Relaxed structures: Im-3m Mo(110) on P21/m MoTe2(001)

12 cells of Mo(110) on 4 of MoTe2(001), with [3-31] along [010]; the film is strained by +5.0% and +0.3% in the plane and −1.9% along its normal. The learned potential PET-MAD placed the film on the substrate, for up to three pairs of terminations. DFT then relaxed up to 6 Å on each side of the interface, with the rest of the substrate held and the rest of the film rigid, and the same atoms of each slab alone.

The strained slab of Im-3m Mo(110) alone (Mo72), relaxed in r2SCAN+rVV10:
72
Lattice="-6.9945 0 0 -3.4973 -12.6615 0 0 0 24" pbc="T T F"
Mo -9.566 -11.79 6.651
Mo -6.943 -10.735 6.651
Mo -4.32 -9.68 6.651
Mo -8.691 -8.625 6.651
Mo -6.068 -7.57 6.651
Mo -3.446 -6.515 6.651
Mo -7.817 -5.459 6.651
Mo -5.194 -4.404 6.651
Mo -2.571 -3.349 6.651
Mo -6.943 -2.294 6.651
Mo -4.32 -1.239 6.651
Mo -1.697 -0.184 6.651
Mo -7.379 -12.317 8.715
Mo -4.756 -11.262 8.715
Mo -9.128 -10.207 8.715
Mo -6.505 -9.152 8.715
Mo -3.882 -8.097 8.715
Mo -8.254 -7.042 8.715
Mo -5.631 -5.987 8.715
Mo -3.008 -4.931 8.715
Mo -7.379 -3.876 8.715
Mo -4.756 -2.821 8.715
Mo -2.133 -1.766 8.715
Mo -6.505 -0.711 8.715
Mo -9.565 -11.79 10.898
Mo -6.942 -10.735 10.898
Mo -4.319 -9.68 10.898
Mo -8.691 -8.625 10.898
Mo -6.068 -7.57 10.898
Mo -3.445 -6.515 10.898
Mo -7.817 -5.46 10.898
Mo -5.194 -4.404 10.898
Mo -2.571 -3.349 10.898
Mo -6.942 -2.294 10.898
Mo -4.319 -1.239 10.898
Mo -1.697 -0.184 10.898
Mo -7.379 -12.317 13.083
Mo -4.756 -11.262 13.083
Mo -9.128 -10.207 13.083
Mo -6.505 -9.152 13.083
Mo -3.882 -8.097 13.083
Mo -8.254 -7.042 13.083
Mo -5.63 -5.987 13.083
Mo -3.008 -4.931 13.083
Mo -7.379 -3.876 13.083
Mo -4.756 -2.821 13.083
Mo -2.133 -1.766 13.083
Mo -6.505 -0.711 13.083
Mo -9.566 -11.792 15.273
Mo -6.943 -10.737 15.273
Mo -4.32 -9.682 15.273
Mo -8.691 -8.627 15.273
Mo -6.068 -7.572 15.273
Mo -3.445 -6.517 15.273
Mo -7.817 -5.462 15.273
Mo -5.194 -4.407 15.273
Mo -2.571 -3.351 15.273
Mo -6.943 -2.296 15.273
Mo -4.32 -1.241 15.273
Mo -1.697 -0.186 15.273
Mo -7.383 -12.316 17.33
Mo -4.76 -11.261 17.33
Mo -9.132 -10.206 17.33
Mo -6.509 -9.15 17.33
Mo -3.886 -8.095 17.33
Mo -8.257 -7.04 17.33
Mo -5.634 -5.985 17.33
Mo -3.011 -4.93 17.33
Mo -7.383 -3.875 17.33
Mo -4.76 -2.82 17.33
Mo -2.137 -1.764 17.33
Mo -6.509 -0.709 17.33

The interface (Mo88Te32), relaxed in r2SCAN+rVV10:
120
Lattice="-6.9945 0 0 -3.4973 -12.6615 0 0 0 38.4" pbc="T T F"
Te -7.869 -9.033 7.186
Te -4.371 -9.033 7.186
Te -4.371 -2.703 7.186
Te -0.874 -2.703 7.186
Te -9.618 -12.221 7.758
Te -6.12 -12.221 7.758
Te -6.12 -5.89 7.758
Te -2.623 -5.89 7.758
Mo -6.119 -8.364 9.135
Mo -2.622 -8.364 9.135
Mo -6.119 -2.034 9.135
Mo -2.622 -2.034 9.135
Mo -7.871 -10.652 9.338
Mo -4.374 -10.652 9.338
Mo -7.871 -4.321 9.338
Mo -4.374 -4.321 9.338
Te -7.876 -6.799 10.685
Te -4.378 -6.799 10.685
Te -4.378 -0.468 10.685
Te -0.881 -0.468 10.685
Te -9.618 -9.989 11.287
Te -6.12 -9.989 11.287
Te -6.12 -3.659 11.287
Te -2.623 -3.659 11.287
Te -2.603 -1.052 14.245
Te -6.143 -1.023 14.225
Te -2.609 -7.428 14.34
Te -6.143 -7.496 14.399
Te -4.338 -10.505 14.815
Te -7.897 -4.231 14.767
Te -4.416 -4.301 14.868
Te -7.851 -10.583 14.993
Mo -4.412 -1.763 16.119
Mo -0.865 -1.767 16.192
Mo -4.296 -8.095 16.304
Mo -9.761 -12.07 16.377
Mo -5.89 -12.1 16.387
Mo -7.939 -8.076 16.353
Mo -6.313 -5.758 16.398
Mo -2.541 -5.726 16.404
Te -6.084 -3.299 17.813
Te -2.631 -3.258 17.771
Te -6.123 -9.692 17.899
Te -4.332 -0.102 18.125
Te -2.663 -9.52 18.156
Te -4.474 -6.333 18.248
Te -0.763 -0.212 18.371
Te -7.936 -6.349 18.483
Mo -4.402 -9.018 20.52
Mo -9.573 -11.099 20.621
Mo -6.958 -10.047 20.616
Mo -8.769 -8.014 20.613
Mo -5.285 -3.677 20.619
Mo -2.671 -2.758 20.603
Mo -5.313 -12.172 20.737
Mo -6.138 -6.914 20.68
Mo -3.527 -5.852 20.705
Mo -7.968 -4.771 20.733
Mo -7.006 -1.662 20.67
Mo -4.366 -0.536 20.737
Mo -4.815 -10.575 22.738
Mo -9.204 -9.569 22.736
Mo -6.57 -8.487 22.731
Mo -3.947 -7.438 22.749
Mo -7.46 -11.644 22.808
Mo -8.335 -6.383 22.789
Mo -5.709 -5.328 22.765
Mo -3.101 -4.257 22.793
Mo -7.462 -3.2 22.783
Mo -4.833 -2.191 22.777
Mo -2.216 -1.102 22.788
Mo -6.577 -0.062 22.758
Mo -5.262 -12.185 24.934
Mo -9.648 -11.125 24.936
Mo -7.011 -10.068 24.927
Mo -4.394 -9.018 24.92
Mo -8.76 -7.969 24.93
Mo -6.138 -6.904 24.928
Mo -3.527 -5.863 24.937
Mo -7.899 -4.804 24.939
Mo -5.278 -3.743 24.937
Mo -2.653 -2.694 24.942
Mo -7.017 -1.63 24.935
Mo -4.399 -0.57 24.939
Mo -7.456 -11.658 27.119
Mo -4.833 -10.603 27.119
Mo -9.205 -9.548 27.119
Mo -6.582 -8.493 27.119
Mo -3.959 -7.438 27.119
Mo -8.331 -6.383 27.119
Mo -5.708 -5.328 27.119
Mo -3.085 -4.273 27.119
Mo -7.456 -3.217 27.119
Mo -4.833 -2.162 27.119
Mo -2.211 -1.107 27.119
Mo -6.582 -0.052 27.119
Mo -5.271 -12.189 29.309
Mo -9.643 -11.134 29.309
Mo -7.02 -10.078 29.309
Mo -4.397 -9.023 29.309
Mo -8.768 -7.968 29.309
Mo -6.146 -6.913 29.309
Mo -3.523 -5.858 29.309
Mo -7.894 -4.803 29.309
Mo -5.271 -3.748 29.309
Mo -2.648 -2.693 29.309
Mo -7.02 -1.637 29.309
Mo -4.397 -0.582 29.309
Mo -7.46 -11.657 31.366
Mo -4.837 -10.602 31.366
Mo -9.209 -9.547 31.366
Mo -6.586 -8.492 31.366
Mo -3.963 -7.436 31.366
Mo -8.334 -6.381 31.366
Mo -5.712 -5.326 31.366
Mo -3.089 -4.271 31.366
Mo -7.46 -3.216 31.366
Mo -4.837 -2.161 31.366
Mo -2.214 -1.106 31.366
Mo -6.586 -0.051 31.366
